Relaxed crystal structures

Ba2Fe2O5 (Cmcm), relaxed in r2SCAN+U:
{"group": "Cmcm", "cell": {"a": 5.754, "b": 9.995, "c": 9.612}, "sites": [["Ba", "4a", 0, 0, 0], ["Ba", "4c", 0, 0.3185, 0.25], ["Fe", "8f", 0, 0.3455, 0.6023], ["O", "4b", 0, 0.5, 0], ["O", "8d", 0.25, 0.25, 0], ["O", "8g", 0.2278, 0.6059, 0.25]]}

Ba2Fe2O5 (Ama2), relaxed in r2SCAN+U:
{"group": "Ama2", "cell": {"a": 9.427, "b": 10.003, "c": 5.755}, "sites": [["Ba", "4a", 0, 0, -0.0193], ["Ba", "4b", 0.25, 0.3463, 0], ["Fe", "8c", 0.6009, 0.3219, 0.0206], ["O", "4a", 0, 0, 0.4829], ["O", "8c", 0.4751, 0.234, 0.222], ["O", "4b", 0.25, 0.5918, 0.2141], ["O", "4b", 0.25, 0.8197, 0.9929]]}

Ba4Fe4O11 (Amm2), relaxed in r2SCAN+U:
{"group": "Amm2", "cell": {"a": 9.502, "b": 5.717, "c": 9.969}, "sites": [["Ba", "4c", 0.2853, 0, 0], ["Ba", "2a", 0, 0, 0.6713], ["Ba", "2b", 0.5, 0, 0.3338], ["Fe", "4c", 0.1477, 0, 0.3442], ["Fe", "4c", 0.3633, 0, 0.6676], ["O", "4d", 0, 0.2135, 0.3864], ["O", "4c", 0.2454, 0, 0.5092], ["O", "8f", 0.2417, 0.2366, 0.2517], ["O", "4e", 0.5, 0.2309, 0.5938], ["O", "2b", 0.5, 0, 0.8235]]}

Ba3Fe2O6 (P-1), relaxed in r2SCAN+U:
{"group": "P-1", "cell": {"a": 6.817, "b": 6.013, "c": 5.602, "alpha": 65.94, "beta": 86.06, "gamma": 85.88}, "sites": [["Ba", "1g", 0, 0.5, 0.5], ["Ba", "2i", 0.3612, 0.808, 0.8231], ["Fe", "2i", 0.1643, 0.0844, 0.2034], ["O", "1a", 0, 0, 0], ["O", "1b", 0, 0, 0.5], ["O", "2i", 0.2425, 0.3949, 0.121], ["O", "2i", 0.3697, 0.8529, 0.3018]]}

Ba3Fe2O6 (Imm2), relaxed in r2SCAN+U:
{"group": "Imm2", "cell": {"a": 3.915, "b": 3.98, "c": 22.092}, "sites": [["Ba", "2a", 0, 0, 0], ["Ba", "2a", 0, 0, 0.1739], ["Ba", "2a", 0, 0, 0.3692], ["Fe", "2a", 0, 0, 0.5762], ["Fe", "2a", 0, 0, 0.7796], ["O", "2a", 0, 0, 0.4864], ["O", "2a", 0, 0, 0.7001], ["O", "2a", 0, 0, 0.8644], ["O", "2b", 0, 0.5, 0.0871], ["O", "2b", 0, 0.5, 0.283], ["O", "2b", 0, 0.5, 0.5871]]}
